Relaxed structures from a DFT study of interstitial H near the interface of pseudomorphic Si0.5Ge0.5 on Si(001)

They can include metastable forms and reference structures, such as a clean host or a free molecule. Learned potentials proposed many of the starting structures, and made any amorphous part.

A periodic cell (Ge60HSi180, net moment 1 μB), relaxed in r2SCAN:
241
Lattice="12.174 0 0 0 12.174 0 0 0 33.1968" pbc="T T T"
Ge 7.919 0.597 0.692
Si 11.599 1.821 0.677
Si 3.056 3.025 0.729
Si 6.682 4.268 0.674
Ge 10.351 5.476 0.668
Ge 1.843 6.675 0.714
Si 5.473 7.967 0.692
Ge 9.123 9.166 0.704
Ge 0.639 10.322 0.69
Si 4.287 11.571 0.717
Ge 0.036 0.023 2.107
Si 3.678 1.206 2.095
Ge 7.259 2.454 2.107
Ge 11.007 3.634 2.095
Si 2.426 4.821 2.105
Ge 6.083 6.111 2.055
Ge 9.793 7.321 2.128
Si 1.244 8.513 2.106
Si 4.903 9.766 2.096
Si 8.489 10.965 2.127
Si 1.895 0.604 3.483
Si 5.458 1.793 3.516
Ge 9.137 3.045 3.513
Si 0.638 4.265 3.508
Ge 4.238 5.478 3.5
Ge 7.906 6.732 3.527
Si 11.652 7.907 3.492
Ge 3.065 9.153 3.505
Si 6.691 10.366 3.511
Ge 10.328 11.56 3.505
Si 0.057 6.101 4.85
Si 6.086 0 4.9
Ge 1.271 2.422 4.896
Ge 4.875 3.62 4.94
Si 3.659 7.312 4.897
Si 7.293 8.565 4.896
Ge 10.998 9.706 4.905
Si 2.474 11.006 4.9
Ge 9.728 1.219 4.983
Ge 8.505 4.869 4.958
Si 7.859 0.611 6.326
Si 11.634 1.782 6.305
Ge 10.417 5.545 6.282
Ge 1.857 6.672 6.306
Ge 5.481 7.91 6.287
Ge 9.126 9.092 6.321
Ge 0.649 10.423 6.329
Si 4.268 11.599 6.276
Si 3.045 3.058 6.359
Si 6.694 4.232 6.353
Si 11.295 3.725 7.491
Ge 3.622 1.206 7.74
Si 7.172 2.386 7.697
Si 2.5 4.866 7.737
Ge 1.209 8.529 7.731
Ge 4.848 9.779 7.699
Ge 8.536 10.982 7.726
Si 0 0.038 7.781
Ge 6.092 6.061 7.751
Si 9.732 7.285 7.761
H 10.04 3.326 8.36
Si 7.924 6.703 9.115
Si 10.368 11.545 9.129
Si 1.798 0.614 9.162
Si 5.433 1.847 9.158
Ge 0.694 4.266 9.169
Si 4.266 5.454 9.155
Ge 11.534 7.913 9.178
Ge 3.033 9.155 9.179
Ge 6.688 10.365 9.155
Ge 8.748 2.905 9.372
Si 4.822 3.642 10.54
Si 2.393 10.996 10.538
Ge 6.091 0.052 10.582
Ge 9.722 1.107 10.624
Si 1.255 2.411 10.572
Ge 8.453 4.934 10.597
Si 0.026 6.086 10.562
Ge 3.655 7.266 10.582
Ge 7.307 8.497 10.567
Si 10.91 9.758 10.553
Ge 0.578 10.366 11.938
Si 7.899 0.584 12.048
Ge 11.599 1.816 11.981
Si 3.038 3.05 11.962
Ge 6.615 4.234 12.004
Ge 10.374 5.491 11.959
Si 1.813 6.639 11.968
Si 5.481 7.884 11.972
Si 9.118 9.183 11.958
Ge 4.201 11.599 11.958
Ge 1.207 8.485 13.34
Ge 4.876 9.724 13.345
Si 3.637 1.259 13.355
Si 7.319 2.419 13.388
Ge 10.945 3.654 13.422
Si 2.42 4.849 13.366
Ge 6.022 6.095 13.446
Ge 9.682 7.344 13.368
Si 8.538 10.954 13.386
Si 12.15 12.152 13.388
Ge 1.818 0.617 14.745
Ge 5.468 1.829 14.783
Si 9.086 3.06 14.786
Si 0.628 4.274 14.765
Si 4.185 5.456 14.814
Si 7.896 6.666 14.796
Ge 11.533 7.947 14.805
Ge 3.051 9.076 14.794
Ge 6.714 10.363 14.791
Si 10.346 11.556 14.761
Si 6.073 0.002 16.199
Ge 9.717 1.216 16.163
Ge 1.211 2.466 16.194
Si 4.853 3.67 16.181
Si 8.505 4.864 16.168
Ge 0 6.07 16.195
Si 3.635 7.254 16.208
Ge 7.303 8.485 16.205
Si 10.937 9.786 16.19
Ge 2.433 10.95 16.2
Si 6.682 4.269 17.538
Si 7.881 0.6 17.566
Si 11.547 1.832 17.576
Si 3.068 3.054 17.574
Si 10.312 5.458 17.559
Si 1.831 6.699 17.592
Si 5.443 7.886 17.574
Si 9.147 9.141 17.572
Si 0.574 10.354 17.572
Si 4.278 11.568 17.577
Si 12.162 0.008 18.929
Si 3.655 1.22 18.929
Si 7.29 2.442 18.91
Si 10.936 3.651 18.931
Si 2.437 4.868 18.939
Si 6.08 6.076 18.929
Si 9.741 7.301 18.917
Si 1.202 8.528 18.928
Si 4.861 9.729 18.924
Si 8.51 10.957 18.927
Si 1.822 0.613 20.281
Si 5.477 1.832 20.287
Si 9.113 3.042 20.285
Si 0.6 4.259 20.282
Si 4.26 5.474 20.297
Si 7.91 6.698 20.278
Si 11.559 7.905 20.288
Si 3.032 9.137 20.284
Si 6.689 10.338 20.285
Si 10.336 11.57 20.287
Si 9.729 1.219 21.647
Si 1.211 2.436 21.643
Si 8.517 4.872 21.642
Si -0.001 6.084 21.647
Si 3.649 7.308 21.643
Si 7.303 8.518 21.645
Si 10.949 9.738 21.64
Si 2.429 10.962 21.644
Si 6.085 12.172 21.639
Si 4.868 3.651 21.654
Si 7.908 0.605 23.005
Si 11.559 1.827 23.002
Si 3.038 3.044 23.004
Si 6.696 4.263 23.007
Si 10.345 5.477 23.002
Si 1.826 6.696 23.003
Si 5.476 7.914 23.003
Si 9.128 9.129 23.004
Si 0.602 10.349 23
Si 4.258 11.568 23
Si 12.17 0.001 24.361
Si 3.651 1.219 24.361
Si 7.305 2.435 24.363
Si 10.956 3.653 24.363
Si 2.435 4.871 24.363
Si 6.086 6.089 24.365
Si 9.74 7.303 24.363
Si 1.215 8.524 24.359
Si 4.869 9.742 24.359
Si 8.52 10.955 24.364
Si 1.825 0.612 25.718
Si 5.478 1.827 25.719
Si 9.132 3.041 25.723
Si 0.608 4.266 25.722
Si 4.261 5.478 25.721
Si 7.915 6.695 25.723
Si 11.566 7.915 25.722
Si 3.043 9.133 25.716
Si 6.695 10.347 25.721
Si 10.347 11.566 25.723
Si 6.088 0.001 27.076
Si 9.743 1.218 27.084
Si 1.221 2.441 27.079
Si 4.875 3.652 27.08
Si 8.525 4.867 27.082
Si 0.002 6.091 27.084
Si 3.651 7.306 27.075
Si 7.307 8.521 27.08
Si 10.959 9.741 27.083
Si 2.437 10.961 27.074
Si 7.913 0.609 28.438
Si 11.573 1.829 28.44
Si 3.05 3.049 28.438
Si 6.701 4.257 28.442
Si 10.351 5.478 28.442
Si 1.83 6.702 28.441
Si 5.479 7.908 28.432
Si 9.132 9.132 28.441
Si 0.616 10.354 28.435
Si 4.263 11.568 28.434
Si 0.018 0.005 29.798
Si 3.658 1.222 29.794
Si 7.306 2.429 29.805
Si 10.966 3.652 29.802
Si 2.446 4.876 29.799
Si 6.086 6.084 29.796
Si 9.736 7.303 29.799
Si 1.225 8.533 29.797
Si 4.874 9.736 29.784
Si 8.527 10.961 29.799
Si 11.567 7.92 31.145
Si 6.694 10.348 31.146
Si 10.362 11.574 31.148
Si 1.846 0.611 31.165
Si 5.475 1.829 31.164
Si 9.138 3.038 31.157
Si 0.627 4.256 31.156
Si 4.268 5.482 31.169
Si 7.905 6.697 31.158
Si 3.057 9.136 31.155
Si 9.776 1.222 32.518
Si 1.246 2.437 32.531
Si 4.857 3.65 32.534
Si 8.494 4.856 32.504
Si 0.015 6.093 32.486
Si 3.679 7.321 32.52
Si 7.286 8.525 32.511
Si 10.963 9.748 32.496
Si 2.486 10.966 32.521
Si 6.072 12.164 32.506

A periodic cell (Ge60HSi180, net moment 1 μB), relaxed in r2SCAN:
241
Lattice="12.174 0 0 0 12.174 0 0 0 33.1968" pbc="T T T"
Ge 7.91 0.59 0.7
Si 11.59 1.813 0.684
Si 3.047 3.018 0.733
Si 6.675 4.261 0.681
Ge 10.345 5.468 0.675
Ge 1.832 6.67 0.717
Si 5.467 7.956 0.694
Ge 9.117 9.156 0.71
Ge 0.631 10.312 0.703
Si 4.271 11.565 0.729
Ge 0.024 0.015 2.118
Si 3.656 1.201 2.11
Ge 7.25 2.447 2.114
Ge 10.997 3.624 2.105
Si 2.414 4.815 2.106
Ge 6.078 6.104 2.063
Ge 9.785 7.311 2.138
Si 1.234 8.5 2.122
Si 4.892 9.753 2.098
Si 8.482 10.955 2.133
Si 1.868 0.608 3.51
Si 5.441 1.789 3.518
Ge 9.126 3.04 3.523
Si 0.631 4.257 3.515
Ge 4.222 5.476 3.495
Ge 7.903 6.716 3.54
Si 11.642 7.887 3.51
Ge 3.06 9.145 3.515
Si 6.681 10.348 3.509
Ge 10.317 11.55 3.516
Ge 1.233 2.424 4.93
Ge 4.859 3.625 4.931
Si 0.039 6.076 4.869
Si 3.655 7.302 4.907
Si 7.289 8.554 4.903
Ge 10.992 9.693 4.912
Si 2.464 11 4.907
Si 6.071 12.157 4.888
Ge 9.721 1.209 4.99
Ge 8.506 4.859 4.981
Si 7.843 0.577 6.309
Ge 10.43 5.475 6.33
Ge 1.849 6.659 6.31
Ge 5.482 7.892 6.299
Ge 9.126 9.067 6.332
Ge 0.645 10.409 6.335
Si 4.264 11.589 6.279
Si 11.593 1.796 6.356
Si 3.039 3.055 6.357
Si 6.678 4.199 6.352
Ge 3.646 1.211 7.74
Si 7.204 2.354 7.679
Si 11.061 3.622 7.686
Si 2.472 4.85 7.744
Ge 1.205 8.518 7.737
Ge 4.853 9.772 7.702
Ge 8.547 10.971 7.722
Si 0.006 0.032 7.78
Ge 6.095 6.035 7.763
Si 9.725 7.252 7.766
H 8.578 4.572 8.026
Ge 9.058 3.218 8.914
Si 7.926 6.682 9.146
Si 10.363 11.588 9.131
Si 1.811 0.624 9.158
Si 5.463 1.851 9.153
Ge 0.646 4.247 9.163
Si 4.248 5.449 9.15
Ge 11.52 7.923 9.179
Ge 3.033 9.155 9.179
Ge 6.694 10.375 9.152
Ge 9.716 1.244 10.531
Si 4.834 3.645 10.535
Si 2.401 11.004 10.533
Ge 6.1 0.062 10.581
Si 1.268 2.422 10.575
Ge 8.504 4.908 10.614
Si 0.032 6.091 10.56
Ge 3.661 7.269 10.58
Ge 7.311 8.505 10.558
Si 10.904 9.785 10.55
Ge 0.58 10.378 11.93
Si 7.931 0.64 11.998
Ge 11.592 1.824 11.957
Si 3.055 3.052 11.96
Ge 6.644 4.217 11.989
Ge 10.396 5.505 11.979
Si 1.82 6.645 11.963
Si 5.491 7.893 11.964
Si 9.117 9.198 11.952
Ge 4.209 11.604 11.955
Ge 1.214 8.495 13.333
Ge 4.882 9.729 13.339
Si 8.559 10.996 13.347
Si 3.647 1.262 13.355
Si 7.323 2.42 13.392
Ge 10.969 3.657 13.424
Si 2.434 4.855 13.361
Ge 6.049 6.094 13.419
Ge 9.692 7.363 13.369
Si 12.15 12.165 13.377
Ge 1.82 0.627 14.737
Ge 5.473 1.831 14.784
Si 9.099 3.07 14.778
Si 0.644 4.279 14.767
Si 4.207 5.462 14.796
Si 7.906 6.675 14.787
Ge 11.544 7.962 14.803
Ge 3.057 9.085 14.789
Ge 6.731 10.39 14.76
Si 10.352 11.57 14.752
Si 6.08 0.005 16.196
Ge 9.723 1.226 16.159
Ge 1.222 2.471 16.195
Si 4.861 3.678 16.176
Si 8.514 4.873 16.163
Ge 0.01 6.079 16.189
Si 3.648 7.26 16.196
Ge 7.314 8.506 16.185
Si 10.942 9.799 16.186
Ge 2.436 10.959 16.194
Si 6.69 4.276 17.533
Si 7.888 0.606 17.562
Si 11.553 1.838 17.573
Si 3.078 3.061 17.573
Si 10.321 5.465 17.555
Si 1.843 6.704 17.583
Si 5.454 7.9 17.561
Si 9.152 9.149 17.565
Si 0.579 10.363 17.568
Si 4.282 11.573 17.572
Si 12.166 0.014 18.929
Si 3.663 1.225 18.926
Si 7.295 2.448 18.906
Si 10.942 3.657 18.928
Si 2.443 4.874 18.935
Si 6.087 6.087 18.919
Si 9.745 7.308 18.911
Si 1.209 8.534 18.921
Si 4.865 9.734 18.92
Si 8.514 10.963 18.924
Si 1.827 0.617 20.279
Si 5.483 1.836 20.285
Si 9.117 3.046 20.282
Si 0.605 4.264 20.28
Si 4.267 5.482 20.291
Si 7.915 6.703 20.273
Si 11.565 7.91 20.282
Si 3.036 9.14 20.282
Si 6.692 10.343 20.282
Si 10.34 11.574 20.285
Si 6.087 0.002 21.638
Si 9.73 1.223 21.645
Si 1.214 2.439 21.641
Si 4.871 3.656 21.65
Si 8.519 4.877 21.639
Si 0.001 6.088 21.644
Si 3.651 7.312 21.641
Si 7.305 8.522 21.643
Si 10.952 9.741 21.637
Si 2.432 10.965 21.642
Si 7.91 0.607 23.004
Si 11.561 1.829 23
Si 3.041 3.047 23.002
Si 6.698 4.266 23.006
Si 10.347 5.479 23
Si 1.827 6.698 23.002
Si 5.477 7.916 23.002
Si 9.13 9.131 23.002
Si 0.604 10.351 22.998
Si 4.26 11.571 22.999
Si 12.169 0.002 24.361
Si 3.651 1.221 24.36
Si 7.305 2.436 24.362
Si 10.956 3.654 24.363
Si 2.434 4.872 24.363
Si 6.086 6.09 24.364
Si 9.739 7.304 24.363
Si 1.215 8.525 24.36
Si 4.869 9.743 24.359
Si 8.521 10.956 24.363
Si 1.824 0.612 25.718
Si 5.478 1.827 25.72
Si 9.132 3.041 25.723
Si 0.607 4.265 25.722
Si 4.261 5.477 25.722
Si 7.914 6.694 25.723
Si 11.565 7.915 25.723
Si 3.043 9.132 25.717
Si 6.694 10.346 25.721
Si 10.346 11.565 25.724
Si 6.086 -0.001 27.078
Si 9.74 1.216 27.086
Si 1.218 2.438 27.08
Si 4.872 3.651 27.082
Si 8.522 4.866 27.084
Si -0.001 6.089 27.085
Si 3.649 7.304 27.077
Si 7.303 8.52 27.081
Si 10.955 9.74 27.085
Si 2.435 10.959 27.075
Si 7.91 0.606 28.441
Si 11.57 1.826 28.443
Si 3.046 3.045 28.44
Si 6.697 4.254 28.445
Si 10.348 5.475 28.445
Si 1.827 6.699 28.443
Si 5.475 7.905 28.435
Si 9.127 9.13 28.444
Si 0.613 10.351 28.437
Si 4.26 11.565 28.436
Si 0.012 0.001 29.802
Si 3.652 1.216 29.799
Si 7.301 2.425 29.809
Si 10.96 3.648 29.806
Si 2.44 4.871 29.802
Si 6.081 6.08 29.8
Si 9.73 7.3 29.802
Si 1.219 8.529 29.8
Si 4.869 9.733 29.788
Si 8.52 10.958 29.805
Si 11.561 7.916 31.148
Si 1.839 0.604 31.171
Si 5.469 1.823 31.169
Si 9.132 3.033 31.162
Si 0.621 4.251 31.16
Si 4.262 5.475 31.172
Si 7.9 6.691 31.162
Si 3.051 9.13 31.159
Si 6.686 10.344 31.154
Si 10.357 11.569 31.154
Si 9.768 1.216 32.524
Si 1.237 2.43 32.535
Si 4.85 3.643 32.539
Si 8.487 4.851 32.51
Si 0.005 6.089 32.489
Si 3.671 7.313 32.523
Si 7.28 8.519 32.516
Si 10.957 9.742 32.503
Si 2.475 10.956 32.528
Si 6.06 12.159 32.517

A periodic cell (Ge60HSi180, net moment 1 μB), relaxed in r2SCAN:
241
Lattice="12.174 0 0 0 12.174 0 0 0 33.1968" pbc="T T T"
Ge 7.909 0.582 0.697
Si 11.588 1.805 0.687
Si 3.052 3.013 0.732
Si 6.674 4.256 0.679
Ge 10.345 5.464 0.675
Ge 1.837 6.664 0.72
Si 5.462 7.96 0.691
Ge 9.117 9.153 0.707
Ge 0.63 10.312 0.7
Si 4.273 11.563 0.736
Ge 0.023 0.006 2.127
Si 3.657 1.201 2.116
Ge 7.248 2.437 2.11
Ge 10.996 3.618 2.104
Si 2.424 4.807 2.108
Ge 6.067 6.103 2.051
Ge 9.786 7.309 2.135
Si 1.236 8.501 2.116
Si 4.899 9.752 2.108
Si 8.481 10.947 2.136
Si 1.866 0.613 3.516
Si 5.446 1.784 3.526
Ge 9.125 3.021 3.517
Si 0.637 4.245 3.508
Ge 4.229 5.471 3.505
Ge 7.887 6.727 3.516
Si 11.645 7.888 3.502
Ge 3.056 9.147 3.51
Si 6.69 10.348 3.526
Ge 10.311 11.538 3.525
Si 0.048 6.07 4.847
Ge 1.224 2.423 4.944
Ge 4.863 3.615 4.948
Ge 8.476 4.861 4.935
Si 3.642 7.304 4.902
Si 7.306 8.546 4.92
Ge 10.988 9.672 4.93
Si 2.471 11.004 4.903
Si 6.084 12.161 4.908
Ge 9.727 1.197 5
Ge 10.41 5.444 6.244
Si 7.857 0.589 6.334
Ge 1.84 6.658 6.313
Ge 5.469 7.903 6.284
Ge 0.65 10.421 6.326
Si 4.266 11.594 6.283
Si 11.579 1.804 6.377
Si 3.034 3.055 6.366
Si 6.688 4.21 6.357
Ge 9.152 8.998 6.373
Ge 3.656 1.217 7.745
Si 7.265 2.398 7.722
Si 10.985 3.634 7.692
Si 2.454 4.848 7.75
Ge 6.058 6.051 7.747
Ge 1.227 8.541 7.727
Ge 4.862 9.778 7.704
Ge 8.568 10.943 7.731
Si 0.012 0.031 7.784
Si 9.816 7.022 7.967
H 10.226 5.754 8.813
Si 5.477 1.876 9.147
Ge 9.121 3.055 9.067
Ge 0.605 4.264 9.144
Si 10.377 11.572 9.143
Si 1.815 0.633 9.16
Si 4.231 5.448 9.155
Si 7.837 6.715 9.168
Ge 11.593 7.98 9.223
Ge 3.045 9.164 9.183
Ge 6.698 10.39 9.155
Ge 9.727 1.215 10.541
Si 4.825 3.648 10.541
Ge 8.465 4.885 10.534
Si 2.402 11.011 10.538
Ge 6.101 0.08 10.578
Si 1.249 2.437 10.562
Si 0.046 6.109 10.569
Ge 3.655 7.27 10.586
Ge 7.284 8.531 10.586
Si 10.919 9.802 10.575
Ge 10.358 5.512 11.922
Si 7.932 0.634 12.004
Ge 11.595 1.82 11.963
Si 3.039 3.056 11.954
Ge 6.648 4.21 11.978
Si 1.826 6.637 11.983
Si 5.474 7.895 11.983
Si 9.121 9.192 11.959
Ge 0.593 10.388 11.952
Ge 4.213 11.611 11.954
Ge 1.217 8.493 13.341
Ge 4.874 9.737 13.35
Si 12.157 0 13.392
Si 3.64 1.267 13.351
Si 7.32 2.42 13.391
Ge 10.95 3.674 13.393
Si 2.44 4.851 13.374
Ge 6.051 6.083 13.415
Ge 9.689 7.347 13.361
Si 8.556 10.992 13.351
Ge 1.824 0.631 14.747
Ge 5.47 1.831 14.782
Si 9.098 3.073 14.771
Si 0.629 4.282 14.754
Si 4.214 5.458 14.802
Si 7.904 6.672 14.786
Ge 11.538 7.956 14.797
Ge 3.053 9.088 14.8
Ge 6.73 10.388 14.765
Si 10.351 11.569 14.754
Si 6.077 0.006 16.196
Ge 9.722 1.229 16.155
Ge 1.214 2.479 16.191
Si 4.863 3.675 16.18
Si 8.512 4.872 16.162
Ge 0.007 6.077 16.187
Si 3.65 7.258 16.198
Ge 7.312 8.502 16.186
Si 10.939 9.794 16.183
Ge 2.434 10.962 16.202
Si 6.692 4.273 17.536
Si 7.886 0.608 17.56
Si 11.55 1.838 17.573
Si 3.073 3.063 17.571
Si 10.319 5.464 17.554
Si 1.842 6.702 17.581
Si 5.454 7.899 17.563
Si 9.151 9.147 17.565
Si 0.575 10.361 17.569
Si 4.282 11.572 17.576
Si 12.163 0.013 18.928
Si 3.659 1.226 18.925
Si 7.295 2.446 18.909
Si 10.94 3.656 18.928
Si 2.442 4.874 18.936
Si 6.087 6.085 18.92
Si 9.745 7.306 18.911
Si 1.208 8.531 18.92
Si 4.865 9.733 18.922
Si 8.513 10.962 18.922
Si 1.825 0.615 20.278
Si 5.48 1.835 20.285
Si 9.117 3.045 20.284
Si 0.604 4.262 20.279
Si 4.266 5.481 20.292
Si 7.915 6.701 20.274
Si 11.564 7.907 20.282
Si 3.035 9.138 20.281
Si 6.692 10.342 20.282
Si 10.338 11.572 20.285
Si 6.085 0.001 21.637
Si 9.729 1.221 21.646
Si 1.213 2.437 21.641
Si 8.518 4.875 21.64
Si 0 6.086 21.645
Si 3.65 7.31 21.642
Si 7.305 8.52 21.643
Si 10.951 9.739 21.637
Si 2.431 10.963 21.642
Si 4.87 3.655 21.651
Si 7.908 0.606 23.004
Si 11.561 1.827 23.001
Si 3.039 3.045 23.002
Si 6.697 4.264 23.006
Si 10.346 5.477 23.001
Si 1.826 6.696 23.002
Si 5.477 7.914 23.002
Si 9.13 9.128 23.003
Si 0.603 10.349 22.998
Si 4.259 11.568 22.999
Si 12.169 0 24.361
Si 3.65 1.218 24.36
Si 7.304 2.434 24.363
Si 10.955 3.652 24.363
Si 2.433 4.87 24.363
Si 6.085 6.088 24.365
Si 9.739 7.302 24.363
Si 1.214 8.523 24.36
Si 4.868 9.74 24.359
Si 8.52 10.954 24.363
Si 1.823 0.609 25.718
Si 5.477 1.824 25.719
Si 9.132 3.038 25.724
Si 0.607 4.262 25.723
Si 4.26 5.474 25.722
Si 7.914 6.691 25.724
Si 11.564 7.912 25.724
Si 3.042 9.129 25.717
Si 6.694 10.343 25.721
Si 10.345 11.563 25.723
Si 9.74 1.213 27.086
Si 1.218 2.436 27.081
Si 4.872 3.648 27.082
Si 8.522 4.863 27.085
Si 12.173 6.086 27.086
Si 3.647 7.301 27.077
Si 7.303 8.517 27.082
Si 10.954 9.737 27.085
Si 2.434 10.956 27.075
Si 6.085 12.171 27.078
Si 7.909 0.603 28.44
Si 11.57 1.822 28.443
Si 3.046 3.042 28.441
Si 6.697 4.25 28.445
Si 10.348 5.471 28.446
Si 1.826 6.695 28.445
Si 5.475 7.902 28.434
Si 9.126 9.126 28.445
Si 0.611 10.348 28.437
Si 4.259 11.561 28.436
Si 3.652 1.213 29.798
Si 7.302 2.421 29.808
Si 10.961 3.644 29.807
Si 2.44 4.868 29.803
Si 6.081 6.076 29.799
Si 9.731 7.297 29.803
Si 1.218 8.527 29.8
Si 4.868 9.729 29.787
Si 8.519 10.955 29.804
Si 0.013 12.172 29.803
Si 1.841 0.601 31.172
Si 5.469 1.818 31.168
Si 9.133 3.028 31.162
Si 0.621 4.246 31.163
Si 4.263 5.473 31.172
Si 7.9 6.687 31.162
Si 11.562 7.912 31.151
Si 3.049 9.129 31.158
Si 6.685 10.34 31.153
Si 10.356 11.566 31.151
Si 9.768 1.21 32.524
Si 1.238 2.424 32.54
Si 4.852 3.638 32.536
Si 8.488 4.846 32.509
Si 0.008 6.083 32.492
Si 3.668 7.313 32.521
Si 7.279 8.515 32.515
Si 10.957 9.74 32.501
Si 2.478 10.954 32.531
Si 6.058 12.153 32.517
